Relaxed point defects in MgSi2B12 (Pnma)

Each is one defect in a periodic cell, named by the atoms that it adds and removes. Nearby atoms may have rearranged, and its site needn't be the most stable one. Unless it was free, the lattice is the bulk crystal's, which may come from another functional.

B in place of one Mg atom (B97Mg7Si16, charge -3), loosely relaxed in r2SCAN:
120
Lattice="0 6.1125 -8.3769 0 -6.1125 -8.3769 -11.0027 0 0" pbc="T T T"
B -7.421 -0.124 -16.511
B -1.82 0.148 -16.4
B -8.717 -0.625 -15.389
B -3.211 0.569 -15.344
B -8.841 0.495 -14.066
B -3.224 -0.556 -13.963
B -7.197 1.527 -13.922
Mg -4.757 1.525 -13.939
B -1.69 -1.531 -13.813
Si -6.412 -1.522 -13.699
Si -0.957 1.527 -13.374
B -4.439 -1.528 -13.037
B -9.943 1.528 -13.004
B -7.403 0.1 -12.915
B -1.903 -0.115 -12.811
B -9.101 -3.166 -12.316
B -3.643 -2.97 -12.288
B -3.635 -0.1 -12.282
B -9.101 0.091 -12.325
B -9.102 2.964 -12.324
B -3.635 3.155 -12.285
B -1.11 -1.54 -12.099
B -6.597 1.527 -12.13
Si -10.067 -1.526 -11.721
Si -4.616 1.53 -11.48
B -9.359 1.528 -11.36
B -3.877 -1.538 -11.264
B -7.793 -3.613 -11.184
B -2.349 -2.516 -11.164
Mg -6.279 -1.488 -11.247
B -2.336 -0.569 -11.157
B -7.787 0.539 -11.235
B -7.788 2.516 -11.234
B -2.335 3.625 -11.162
B -7.843 -2.482 -9.79
B -7.834 -0.536 -9.805
B -2.285 0.549 -9.77
B -2.284 2.507 -9.769
B -7.837 3.59 -9.806
B -2.284 -3.629 -9.735
Mg -0.74 -1.755 -9.693
B -9.362 -1.51 -9.699
B -9.363 4.565 -9.698
Mg -0.748 4.785 -9.694
B -3.824 -4.587 -9.606
B -3.811 1.528 -9.635
Si -10.114 1.526 -9.518
Si -10.065 -4.584 -9.365
Si -4.56 -1.539 -9.235
Si -4.561 4.594 -9.237
B -1.023 -4.587 -8.902
B -6.6 -1.517 -8.858
B -1.071 1.528 -8.858
B -6.601 4.572 -8.858
B -9.14 -2.94 -8.674
B -9.137 -0.074 -8.689
B -9.138 3.129 -8.69
B -3.587 -3.17 -8.591
B -3.598 0.102 -8.64
B -3.598 2.955 -8.64
B -7.385 -0.086 -8.161
B -7.386 3.141 -8.161
B -7.421 -2.933 -8.135
B -1.853 0.081 -8.1
B -1.853 2.977 -8.099
B -1.821 -3.207 -8.022
B -4.428 -4.586 -7.917
B -9.927 -1.508 -7.931
B -4.387 1.529 -7.927
B -9.927 4.564 -7.931
Si -6.477 -4.583 -7.55
Si -6.418 1.528 -7.541
Si -0.881 -1.547 -7.269
Si -0.879 4.605 -7.26
B -7.18 -1.502 -7.164
B -7.18 4.557 -7.164
B -0.793 -4.586 -7.148
Mg -10.222 1.531 -7.067
B -1.63 1.529 -7.087
B -3.21 -3.627 -6.965
B -8.718 -2.431 -7.013
B -8.698 -0.539 -7.019
B -3.158 0.554 -6.991
B -3.157 2.505 -6.989
B -8.7 3.596 -7.02
B -10.401 -4.581 -6.287
B -8.841 -3.552 -5.687
B -3.223 -2.503 -5.59
B -3.215 -0.564 -5.58
B -8.657 0.562 -5.597
B -8.657 2.492 -5.595
B -3.214 3.619 -5.581
B -7.121 1.528 -5.494
Mg -4.717 1.526 -5.521
B -1.689 -1.526 -5.439
Si -6.412 -1.535 -5.321
Si -0.927 1.528 -5.048
B -4.439 -1.529 -4.662
B -9.889 1.528 -4.649
B -7.404 -3.157 -4.539
B -7.363 0.088 -4.48
B -7.363 2.967 -4.478
B -1.903 -2.942 -4.438
B -1.904 -0.101 -4.444
B -1.905 3.156 -4.444
B -3.642 -0.087 -3.911
B -9.102 0.109 -3.94
B -1.109 -1.518 -3.724
B -6.567 1.528 -3.718
Si -10.067 -1.53 -3.345
Si -4.6 1.527 -3.074
Mg -6.281 -1.564 -2.872
B -3.877 -1.519 -2.889
B -9.323 1.528 -2.904
B -2.349 -0.54 -2.787
B -7.792 0.557 -2.809
B -7.842 -0.577 -1.411
B -2.284 0.567 -1.359
B -9.139 -0.117 -0.296
B -3.587 0.11 -0.214

B in place of one Mg atom (B97Mg7Si16, charge -2, atomic moments summing to 0.5 μB), loosely relaxed in r2SCAN:
120
Lattice="0 6.1125 -8.3769 0 -6.1125 -8.3769 -11.0027 0 0" pbc="T T T"
B -7.394 -0.115 -16.525
B -1.829 0.109 -16.518
B -8.69 -0.582 -15.39
B -3.094 0.584 -15.353
B -0.077 1.533 -14.535
B -8.671 0.519 -14.056
B -3.177 -0.541 -13.948
B -7.142 1.527 -13.911
Mg -4.711 1.525 -13.923
B -1.669 -1.518 -13.808
Si -6.394 -1.527 -13.7
B -9.867 1.528 -13.188
B -4.427 -1.521 -13.056
B -7.36 0.093 -12.881
Si -0.985 1.528 -12.878
B -1.919 -0.148 -12.723
B -9.098 0.095 -12.39
B -9.097 2.96 -12.389
B -9.099 -3.167 -12.321
B -3.648 -2.972 -12.306
B -3.643 -0.109 -12.26
B -3.643 3.164 -12.261
B -1.111 -1.564 -12.083
B -6.581 1.527 -12.11
Si -10.063 -1.526 -11.731
Si -4.613 1.528 -11.451
B -9.385 1.527 -11.405
B -3.893 -1.557 -11.264
Mg -6.284 -1.518 -11.255
B -7.791 -3.615 -11.19
B -2.365 -2.53 -11.177
B -7.813 0.562 -11.229
B -7.813 2.493 -11.228
B -2.363 -0.622 -11.115
B -2.364 3.678 -11.116
B -2.317 -3.642 -9.805
B -7.834 -2.487 -9.795
B -7.834 -0.532 -9.806
B -2.284 0.534 -9.756
B -2.284 2.52 -9.755
B -7.834 3.586 -9.807
Mg -0.724 -1.716 -9.708
B -9.35 -1.516 -9.703
B -9.35 4.571 -9.703
Mg -0.726 4.76 -9.707
B -3.839 -4.585 -9.622
B -3.798 1.527 -9.621
Si -10.108 1.527 -9.522
Si -10.072 -4.585 -9.368
Si -4.564 -1.538 -9.225
Si -4.564 4.593 -9.225
B -1.06 -4.586 -8.977
B -6.597 -1.516 -8.863
B -1.064 1.527 -8.862
B -6.597 4.571 -8.864
B -9.128 -2.956 -8.676
B -9.13 -0.08 -8.688
B -9.13 3.136 -8.689
B -3.578 -3.165 -8.614
B -3.592 0.099 -8.627
B -3.593 2.955 -8.626
B -7.385 -0.09 -8.157
B -7.385 3.146 -8.158
B -1.829 -3.168 -8.141
B -7.395 -2.941 -8.149
B -1.842 0.077 -8.092
B -1.842 2.977 -8.091
B -4.365 -4.586 -7.909
B -9.912 -1.528 -7.924
B -4.379 1.527 -7.918
B -9.913 4.583 -7.924
Si -6.421 -4.585 -7.552
Si -6.417 1.528 -7.542
Si -0.866 -1.562 -7.277
Si -0.867 4.617 -7.277
B -1.351 -4.586 -7.206
B -7.174 -1.51 -7.165
B -7.174 4.566 -7.166
Mg -10.213 1.53 -7.076
B -1.615 1.527 -7.085
B -3.094 -3.639 -6.975
B -8.691 -2.475 -7.013
B -8.694 -0.551 -7.017
B -3.145 0.552 -6.983
B -3.145 2.503 -6.982
B -8.695 3.607 -7.018
B -8.672 -3.577 -5.678
B -3.176 -2.518 -5.572
B -3.196 -0.572 -5.585
B -8.655 0.559 -5.603
B -8.655 2.496 -5.601
B -3.197 3.626 -5.587
B -7.122 1.528 -5.502
Mg -4.72 1.523 -5.527
B -1.668 -1.54 -5.43
Si -6.394 -1.532 -5.323
Si -0.92 1.527 -5.052
B -4.427 -1.537 -4.68
B -9.887 1.529 -4.654
B -7.359 -3.151 -4.503
B -1.898 -0.098 -4.452
B -7.363 0.09 -4.486
B -7.362 2.966 -4.484
B -1.899 3.153 -4.453
B -1.919 -2.91 -4.345
B -3.648 -0.086 -3.927
B -9.099 0.111 -3.945
B -1.11 -1.495 -3.706
B -6.571 1.528 -3.731
Si -10.062 -1.53 -3.357
Si -4.612 1.528 -3.095
Mg -6.285 -1.53 -2.879
B -3.894 -1.5 -2.887
B -9.324 1.529 -2.908
B -2.365 -0.528 -2.798
B -7.791 0.56 -2.815
B -7.834 -0.571 -1.417
B -2.317 0.583 -1.429
B -9.128 -0.101 -0.298
B -3.577 0.107 -0.238

One interstitial Mg atom (B192Mg17Si32, charge +2), relaxed in r2SCAN:
241
Lattice="-11.0027 0 8.3769 11.0027 0 8.3769 0 12.2251 8.3769" pbc="T T T"
B 2.341 0.554 2.795
Si -0.94 1.514 3.335
B 1.094 1.519 3.728
B 3.635 0.096 3.909
B -1.892 3.152 3.939
B 1.897 0.103 4.444
B 1.892 2.955 4.449
B 4.43 1.534 4.663
B -1.097 4.585 4.668
Si 0.951 4.585 5.245
Si -4.6 1.527 5.295
B 1.673 1.529 5.439
B 3.205 0.57 5.582
B 3.21 2.502 5.585
B -2.337 3.603 5.584
B -2.288 0.562 6.985
B -2.288 2.49 6.99
B 3.166 3.608 6.996
B 3.166 5.56 6.997
B -2.287 6.679 6.99
B -3.813 1.529 7.13
B 7.183 1.523 7.13
Mg -0.872 4.584 7.116
B 1.638 4.585 7.155
Si 0.897 1.527 7.281
Si 0.897 7.641 7.282
Si -4.567 4.584 7.525
B -1.064 1.529 7.906
B 4.399 4.584 7.927
B -1.064 7.641 7.906
B -3.599 0.103 8.124
B 7.401 0.099 8.124
B 7.396 2.948 8.123
B -3.6 2.954 8.125
B 1.869 3.137 8.12
B 1.868 6.032 8.121
B -3.6 6.215 8.125
B 1.865 9.257 8.098
B -7.39 3.152 8.615
B 3.609 3.157 8.641
B 3.608 6.01 8.641
B -1.862 0.092 8.655
B 9.14 0.085 8.653
B -1.862 2.965 8.665
B -1.862 6.203 8.664
B -1.863 9.075 8.656
B -4.392 1.527 8.835
B 6.606 1.522 8.836
B -4.392 7.64 8.835
B 1.067 4.583 8.881
B 1.066 10.693 8.852
Si -6.426 1.522 9.22
Si 4.574 1.523 9.227
Si 4.574 7.645 9.227
Si -0.895 4.584 9.513
Si -0.903 10.688 9.484
B -7.172 4.583 9.612
B 3.821 4.583 9.63
Mg -10.267 1.307 9.69
B -1.62 1.527 9.677
Mg 0.778 1.516 9.719
B 9.376 1.523 9.669
B -8.692 3.598 9.722
B -1.62 7.64 9.678
Mg 0.778 7.652 9.72
B 7.843 0.55 9.771
B -3.157 0.556 9.772
B -3.161 2.5 9.774
B 7.841 2.491 9.773
B 2.298 3.614 9.783
B 2.297 5.554 9.784
B -3.16 6.668 9.773
B -3.158 8.611 9.772
B 2.293 9.727 9.769
B 2.299 11.651 9.765
B 2.346 0.555 11.171
Mg -4.709 1.514 11.235
Mg 6.274 1.49 11.236
B -8.671 2.494 11.166
B 2.348 2.494 11.172
B -3.216 3.616 11.173
B 7.803 3.608 11.17
Mg -10.183 4.577 11.241
B -3.217 5.551 11.173
B 7.802 5.56 11.169
B 2.349 6.673 11.173
Mg -4.709 7.651 11.235
Mg 6.274 7.676 11.235
B 2.345 8.612 11.17
B -3.211 9.728 11.174
B -3.212 11.658 11.172
B -7.124 1.537 11.265
B 3.884 1.523 11.27
B -1.696 4.583 11.326
B 9.317 4.584 11.327
B -7.124 7.629 11.265
B 3.884 7.643 11.27
B -1.687 10.693 11.32
Si -6.395 4.583 11.457
Si 4.613 4.584 11.459
Si 4.603 10.7 11.46
Si -0.93 1.528 11.721
Si -0.93 7.64 11.721
B 1.109 1.526 12.108
B -4.437 4.583 12.091
B 6.582 4.584 12.082
B 1.109 7.641 12.108
B -4.437 10.693 12.089
B 3.64 0.085 12.288
B -7.364 2.972 12.288
B 3.646 2.963 12.287
B -1.907 3.156 12.312
B -1.907 6.012 12.312
B 9.11 6.017 12.316
B -7.363 6.195 12.289
B 3.647 6.204 12.287
B -7.369 9.071 12.285
B 3.64 9.082 12.287
B -1.901 9.269 12.315
B -1.907 12.115 12.315
B 1.904 0.1 12.817
B 1.906 2.95 12.815
B -3.645 3.145 12.843
B 7.37 3.144 12.842
B -3.645 6.024 12.843
B 7.37 6.026 12.841
B -9.11 6.213 12.827
B 1.906 6.219 12.816
B 1.903 9.068 12.817
B -3.64 9.259 12.845
B 7.364 9.261 12.844
B -3.639 12.134 12.843
B 4.44 1.526 13.041
B -1.113 4.584 13.015
B -6.573 7.635 13.04
B 4.44 7.644 13.042
B -1.108 10.695 13.024
Si 0.933 4.584 13.388
Si 0.927 10.693 13.413
Si -4.607 1.528 13.672
Si -4.607 7.64 13.672
Si 6.403 7.642 13.672
B 1.691 1.526 13.809
B -9.33 7.64 13.816
B 1.69 7.644 13.809
Mg -6.265 4.585 13.906
B -3.882 4.585 13.863
Mg 4.723 4.585 13.889
B 7.134 4.585 13.858
Mg -6.276 10.71 13.897
B -3.882 10.698 13.863
Mg 4.727 10.684 13.897
B 7.121 10.697 13.863
B 3.214 0.559 13.957
B 3.214 2.492 13.954
B -2.351 3.61 13.957
B -2.351 5.559 13.956
B 8.665 5.567 13.961
B -7.793 6.667 13.963
B 3.215 6.677 13.955
B -7.799 8.599 13.958
B 3.214 8.609 13.957
B -2.344 9.727 13.961
B 8.659 9.727 13.962
B -2.344 11.667 13.962
B 3.159 3.61 15.349
B 3.158 5.559 15.35
B -2.292 0.558 15.359
B -2.297 2.489 15.354
Mg -0.77 4.583 15.354
B 1.622 4.585 15.435
B -2.296 6.68 15.353
B -2.293 8.611 15.359
B 8.714 8.607 15.362
B -7.843 9.722 15.356
B 3.161 9.729 15.354
Mg -0.783 10.705 15.421
Mg 10.22 10.69 15.42
B -7.842 11.665 15.354
B 3.159 11.671 15.357
B -3.82 7.646 15.507
B 7.19 7.64 15.507
B -9.382 10.693 15.453
B 1.62 10.702 15.453
Si 0.898 1.528 15.641
Si 0.898 7.641 15.64
Si -4.569 4.584 15.909
Si -4.571 10.698 15.906
Si 6.431 10.695 15.906
B -1.067 1.524 16.27
B 4.398 4.585 16.287
B -1.067 7.646 16.27
B -6.606 10.695 16.294
B 4.397 10.699 16.294
B 1.858 3.135 16.458
B 1.857 6.033 16.459
B -3.606 6.22 16.499
B -3.602 9.069 16.501
B 7.403 9.065 16.501
B 1.869 9.266 16.465
B -9.134 12.127 16.465
B 1.865 12.137 16.476
B -1.877 2.945 17.019
B 3.611 6.015 16.993
B -1.877 6.223 17.018
B -1.863 9.083 17.03
B -7.401 9.27 17.005
B 3.603 9.274 17.002
B -7.4 12.119 17.003
B 3.601 12.123 17.005
B 1.061 4.583 17.189
B -4.396 7.645 17.213
B 1.065 10.699 17.229
Si 4.577 7.646 17.597
Si -0.983 4.584 17.782
Si -0.903 10.704 17.861
B -1.626 7.644 18.046
B -7.184 10.694 18
B 3.818 10.698 18
B 2.31 5.569 18.1
B -3.161 6.677 18.149
Mg 0.739 7.851 18.066
B -3.16 8.618 18.148
B 2.298 9.741 18.141
B 2.292 11.665 18.146
B 2.332 6.672 19.545
B 2.341 8.613 19.548
B -3.211 9.734 19.549
B -3.211 11.664 19.55
B -1.687 10.699 19.697
Si 4.603 10.692 19.836
Si -0.94 7.655 20.089
B 1.094 7.648 20.483
B -4.436 10.698 20.466
B -1.906 9.278 20.693
B -1.902 12.124 20.691
B 1.896 9.066 21.197
B -3.64 12.135 21.221
B -1.108 10.699 21.401
Si 0.927 10.7 21.789
B -2.345 11.667 22.338

One Mg vacancy (B192Mg15Si32, charge -2), relaxed in r2SCAN:
239
Lattice="-11.0027 0 8.3769 11.0027 0 8.3769 0 12.2251 8.3769" pbc="T T T"
B 2.308 0.57 2.746
Si -0.88 1.528 3.24
B 1.098 1.528 3.684
B 3.622 0.096 3.896
B -1.891 3.132 3.927
B 1.896 0.115 4.417
B 1.895 2.943 4.416
B -1.108 4.574 4.642
B 4.428 1.529 4.661
Si 0.933 4.572 5.027
Si -4.605 1.528 5.296
B 1.676 1.529 5.412
B 3.203 0.567 5.572
B 3.203 2.49 5.571
B -2.339 3.605 5.577
B -2.289 0.563 6.986
B -2.29 2.494 6.986
B 3.152 3.607 6.983
Mg -0.779 4.576 7.037
B 3.16 5.551 6.984
B -2.285 6.676 6.984
B -3.814 1.529 7.131
B 7.178 1.529 7.128
B 1.619 4.583 7.081
Si 0.899 1.528 7.261
Si 0.904 7.641 7.274
Si -4.57 4.587 7.53
B -1.065 1.529 7.904
B 4.391 4.579 7.921
B -1.061 7.646 7.903
B -3.6 0.104 8.126
B 7.398 0.106 8.124
B -3.601 2.953 8.126
B 7.398 2.95 8.124
B 1.858 3.145 8.101
B 1.862 6.021 8.101
B -3.596 6.218 8.124
B 1.871 9.257 8.101
B -7.406 3.169 8.636
B 3.593 3.156 8.634
B 3.601 6.004 8.633
B -1.864 0.09 8.657
B 9.14 0.106 8.661
B -1.865 2.965 8.657
B -1.859 6.206 8.654
B -1.853 9.09 8.658
B -4.4 1.528 8.835
B 6.596 1.528 8.828
B -4.389 7.644 8.835
B 1.064 4.584 8.854
B 1.078 10.702 8.859
Si -6.447 1.528 9.224
Si 4.566 1.528 9.229
Si 4.575 7.636 9.227
Si -0.901 4.586 9.48
Si -0.887 10.717 9.483
B -7.185 4.592 9.622
B 3.81 4.579 9.629
B -1.622 1.527 9.676
Mg 0.784 1.527 9.711
B 9.396 1.527 9.684
B -1.617 7.644 9.673
Mg 0.789 7.692 9.708
B -3.162 0.559 9.774
B 7.837 0.569 9.768
B -3.162 2.497 9.775
B 7.837 2.487 9.768
B -8.711 3.616 9.781
B 2.285 3.616 9.775
B 2.287 5.552 9.771
B -3.155 6.672 9.772
B -3.154 8.616 9.772
B 2.302 9.731 9.77
B 2.291 11.665 9.781
B -8.695 2.486 11.122
B 2.335 0.559 11.186
Mg -4.753 1.527 11.229
Mg 6.295 1.527 11.232
B 2.334 2.497 11.186
B -3.212 3.618 11.174
B 7.79 3.61 11.173
B 7.792 5.545 11.174
B -3.208 5.552 11.176
B -8.651 6.668 11.173
B 2.343 6.671 11.173
Mg -4.715 7.643 11.236
Mg 6.288 7.637 11.236
B 2.351 8.613 11.173
B -3.21 9.735 11.174
B -3.213 11.67 11.172
B -7.143 1.528 11.26
B 3.876 1.527 11.28
B -1.686 4.583 11.319
B 9.314 4.572 11.316
B -7.118 7.642 11.274
B 3.885 7.638 11.274
B -1.689 10.708 11.316
Si -6.405 4.579 11.457
Si 4.598 4.581 11.468
Si 4.598 10.702 11.457
Si -0.928 1.528 11.722
Si -0.927 7.644 11.718
B 1.102 1.528 12.132
B -4.436 4.586 12.09
B 6.567 4.58 12.092
B 1.112 7.643 12.11
B -4.436 10.699 12.092
B 3.63 0.093 12.301
B -7.381 2.959 12.273
B 3.629 2.963 12.3
B -1.902 3.159 12.312
B -1.896 6.008 12.317
B 9.103 6.001 12.31
B -7.358 6.2 12.29
B 3.64 6.202 12.293
B -7.363 9.078 12.292
B 3.645 9.081 12.289
B -1.899 9.279 12.31
B -1.891 12.148 12.303
B 1.894 0.111 12.841
B 1.894 2.946 12.841
B -3.64 3.147 12.842
B 7.368 3.143 12.843
B -3.633 6.023 12.846
B 7.365 6.02 12.844
B -9.099 6.212 12.82
B 1.903 6.218 12.822
B 1.903 9.07 12.82
B -3.637 9.262 12.845
B 7.37 9.259 12.847
B -3.635 12.139 12.843
B -1.104 4.582 13.027
B -6.564 7.639 13.043
B 4.439 7.643 13.043
B -1.108 10.708 13.019
B 4.428 1.529 13.053
Si 0.936 4.585 13.426
Si 0.933 10.71 13.404
Si -4.608 1.529 13.666
Si -4.598 7.641 13.671
Si 6.404 7.641 13.671
B -9.311 7.637 13.814
B 1.691 7.646 13.814
B 1.656 1.529 13.881
Mg -6.292 4.531 13.89
B -3.881 4.586 13.861
Mg 4.714 4.557 13.907
B 7.124 4.582 13.862
Mg -6.289 10.727 13.907
B -3.878 10.701 13.862
B 7.122 10.697 13.861
Mg 4.711 10.751 13.889
B 3.201 0.565 13.975
B 3.201 2.492 13.974
B -2.346 3.609 13.962
B -2.334 5.549 13.967
B 8.662 5.552 13.958
B -7.787 6.669 13.959
B 3.216 6.679 13.961
B -7.787 8.603 13.96
B 3.215 8.613 13.958
B -2.34 9.73 13.959
B 8.669 9.733 13.968
B -2.339 11.677 13.953
B -2.294 0.575 15.365
B -2.295 2.481 15.365
B 3.157 3.624 15.368
Mg -0.758 4.477 15.435
B 3.169 5.568 15.362
B -2.281 6.665 15.365
B -2.286 8.606 15.362
B 8.721 8.617 15.366
B -7.833 9.714 15.361
B 3.16 9.731 15.36
Mg -0.779 10.705 15.414
Mg 10.244 10.803 15.436
B -7.846 11.658 15.369
B 3.152 11.675 15.36
B 1.635 4.592 15.465
B -3.807 7.638 15.507
B 7.196 7.644 15.507
B -9.367 10.691 15.465
B 1.619 10.7 15.458
Si 0.904 7.641 15.651
Si 0.914 1.528 15.81
Si -4.573 4.58 15.904
Si -4.57 10.694 15.907
Si 6.43 10.701 15.905
B -1.06 1.529 16.295
B 4.399 4.592 16.299
B -1.061 7.637 16.28
B -6.603 10.691 16.299
B 4.391 10.703 16.298
B 1.868 3.153 16.492
B 1.87 6.025 16.479
B -3.595 6.212 16.5
B -3.596 9.063 16.501
B 7.407 9.069 16.501
B 1.862 9.261 16.477
B -9.136 12.13 16.492
B 1.858 12.137 16.479
B -1.863 2.95 17.038
B 3.609 6.017 17.006
B -1.852 6.19 17.034
B -1.86 9.074 17.032
B -7.393 9.264 17.006
B 3.601 9.277 17.009
B -7.407 12.113 17.013
B 3.593 12.125 17.011
B 1.078 4.578 17.236
B -4.389 7.636 17.211
B 1.064 10.696 17.231
Si 4.575 7.646 17.604
Si -0.887 4.563 17.862
Si -0.901 10.695 17.857
B -1.617 7.635 18.049
B -7.185 10.688 17.999
B 3.81 10.701 18.006
B 2.301 5.549 18.147
B -3.154 6.664 18.148
Mg 0.789 7.591 18.085
B -3.155 8.608 18.15
B 2.288 9.729 18.148
B 2.284 11.665 18.153
B 2.343 8.61 19.549
B -3.208 9.728 19.553
B -3.212 11.662 19.551
B -1.686 10.696 19.696
Si 4.598 10.7 19.845
Si -0.927 7.636 20.095
B 1.112 7.637 20.487
B -4.436 10.694 20.467
B -1.896 9.272 20.694
B -1.902 12.121 20.689
B 1.902 9.064 21.198
B -3.64 12.135 21.219
B -1.104 10.7 21.404
Si 0.937 10.696 21.802
B -2.346 11.673 22.339
